Relaxed structures: In(101) on Sr-ended SrHfO3(010) (orthorhombic perovskite structure)

The metal film is strained to fit the substrate, and the learned potential PET-MAD placed it. DFT then relaxed the substrate's upper half and the film's two nearest planes, with the rest of the film rigid.

The strained film alone (56 In atoms), relaxed in r2SCAN+rVV10:
56
Lattice="0 5.781 0 -23.0149 0 0 0 0 28.3856" pbc="T T F"
In -20.33 2.294 14.742
In -13.752 2.306 14.749
In -21.992 5.207 14.748
In -5.558 5.185 14.74
In -17.047 2.308 14.78
In -10.469 2.302 14.78
In -7.176 2.293 14.77
In -3.892 2.315 14.75
In -0.608 2.306 14.788
In -18.711 5.183 14.763
In -15.413 5.194 14.765
In -12.137 5.196 14.752
In -8.838 5.205 14.771
In -2.261 5.194 14.796
In -21.976 1.221 17.406
In -18.694 1.207 17.397
In -15.401 1.242 17.42
In -12.117 1.233 17.406
In -8.828 1.225 17.423
In -5.537 1.208 17.397
In -2.26 1.222 17.418
In -20.349 4.102 17.395
In -17.057 4.114 17.433
In -13.767 4.121 17.404
In -10.478 4.135 17.419
In -7.184 4.099 17.405
In -3.909 4.112 17.406
In -0.61 4.112 17.417
In -20.34 0.874 20.066
In -17.052 0.874 20.066
In -13.764 0.874 20.066
In -10.476 0.874 20.066
In -7.189 0.874 20.066
In -3.901 0.874 20.066
In -0.613 0.874 20.066
In -21.984 3.764 20.066
In -18.696 3.764 20.066
In -15.408 3.764 20.066
In -12.12 3.764 20.066
In -8.832 3.764 20.066
In -5.545 3.764 20.066
In -2.257 3.764 20.066
In -20.34 2.614 22.765
In -17.052 2.614 22.765
In -13.764 2.614 22.765
In -10.476 2.614 22.765
In -7.189 2.614 22.765
In -3.901 2.614 22.765
In -0.613 2.614 22.765
In -21.984 5.504 22.765
In -18.696 5.504 22.765
In -15.408 5.504 22.765
In -12.12 5.504 22.765
In -8.832 5.504 22.765
In -5.545 5.504 22.765
In -2.257 5.504 22.765

The substrate's slab alone (16 Hf, 48 O and 16 Sr atoms), relaxed in r2SCAN+rVV10:
80
Lattice="0 5.781 0 -23.0149 0 0 0 0 28.3856" pbc="T T F"
O -21.466 1.549 5.503
O -15.712 1.549 5.503
O -9.958 1.549 5.503
O -4.205 1.549 5.503
O -21.687 4.439 5.5
O -15.933 4.439 5.5
O -10.18 4.439 5.5
O -4.426 4.439 5.5
Hf -22.958 2.867 5.801
Hf -17.205 2.867 5.801
Hf -11.451 2.867 5.801
Hf -5.697 2.867 5.801
Hf -20.194 5.758 5.801
Hf -14.441 5.758 5.801
Hf -8.687 5.758 5.801
Hf -2.933 5.758 5.801
O -18.623 1.367 6.042
O -12.869 1.367 6.042
O -7.115 1.367 6.042
O -1.362 1.367 6.042
O -18.776 4.258 6.043
O -13.023 4.258 6.043
O -7.269 4.258 6.043
O -1.515 4.258 6.043
O -20.544 0.087 7.725
O -14.79 0.087 7.725
O -9.036 0.087 7.725
O -3.282 0.087 7.725
Sr -20.106 2.738 7.725
Sr -14.352 2.738 7.725
Sr -8.598 2.738 7.725
Sr -2.845 2.738 7.725
O -22.61 2.977 7.725
O -16.856 2.977 7.725
O -11.102 2.977 7.725
O -5.348 2.977 7.725
Sr -17.294 5.629 7.725
Sr -11.54 5.629 7.725
Sr -5.786 5.629 7.725
Sr -0.032 5.629 7.725
O -18.447 1.202 9.552
O -12.693 1.202 9.552
O -6.939 1.202 9.552
O -1.185 1.202 9.552
O -18.949 4.093 9.552
O -13.196 4.093 9.552
O -7.442 4.093 9.552
O -1.688 4.093 9.552
Hf -20.154 0.028 9.819
Hf -14.4 0.028 9.819
Hf -8.646 0.028 9.819
Hf -2.892 0.028 9.819
Hf -22.997 2.92 9.819
Hf -17.243 2.92 9.819
Hf -11.49 2.92 9.819
Hf -5.736 2.92 9.819
O -21.301 1.732 10.037
O -15.547 1.732 10.037
O -9.794 1.732 10.037
O -4.04 1.732 10.037
O -21.848 4.623 10.038
O -16.094 4.623 10.038
O -10.34 4.623 10.038
O -4.587 4.623 10.038
Sr -17.378 0.222 11.658
Sr -11.624 0.222 11.658
Sr -5.871 0.222 11.658
Sr -0.117 0.222 11.658
Sr -20.019 3.112 11.658
Sr -14.265 3.112 11.658
Sr -8.511 3.112 11.658
Sr -2.758 3.112 11.658
O -17.598 2.755 11.81
O -11.844 2.755 11.81
O -6.09 2.755 11.81
O -0.337 2.755 11.81
O -19.796 5.645 11.81
O -14.042 5.645 11.81
O -8.288 5.645 11.81
O -2.534 5.645 11.81

The strained film alone (56 In atoms), relaxed in r2SCAN+rVV10:
56
Lattice="0 5.781 0 -23.0149 0 0 0 0 28.3856" pbc="T T F"
In -20.338 1.881 14.14
In -17.05 1.88 14.14
In -13.762 1.88 14.14
In -10.474 1.88 14.14
In -7.186 1.881 14.14
In -3.898 1.881 14.14
In -0.61 1.88 14.14
In -21.981 4.771 14.14
In -18.694 4.771 14.14
In -15.406 4.771 14.14
In -12.118 4.771 14.14
In -8.83 4.771 14.14
In -5.542 4.771 14.14
In -2.254 4.771 14.14
In -21.981 0.776 16.785
In -18.694 0.776 16.785
In -15.406 0.776 16.785
In -12.118 0.776 16.785
In -8.83 0.776 16.785
In -5.542 0.776 16.785
In -2.254 0.776 16.785
In -20.337 3.667 16.785
In -17.05 3.667 16.785
In -13.762 3.667 16.785
In -10.474 3.667 16.785
In -7.186 3.667 16.785
In -3.898 3.667 16.785
In -0.611 3.667 16.785
In -20.338 0.105 19.442
In -17.05 0.105 19.442
In -13.762 0.105 19.442
In -10.474 0.105 19.442
In -7.186 0.105 19.442
In -3.899 0.105 19.442
In -0.611 0.105 19.442
In -21.982 2.996 19.442
In -18.694 2.996 19.442
In -15.406 2.996 19.442
In -12.118 2.996 19.442
In -8.83 2.996 19.442
In -5.542 2.996 19.442
In -2.255 2.996 19.442
In -20.338 1.845 22.141
In -17.05 1.845 22.141
In -13.762 1.845 22.141
In -10.474 1.845 22.141
In -7.186 1.845 22.141
In -3.899 1.845 22.141
In -0.611 1.845 22.141
In -21.982 4.736 22.141
In -18.694 4.736 22.141
In -15.406 4.736 22.141
In -12.118 4.736 22.141
In -8.83 4.736 22.141
In -5.542 4.736 22.141
In -2.255 4.736 22.141
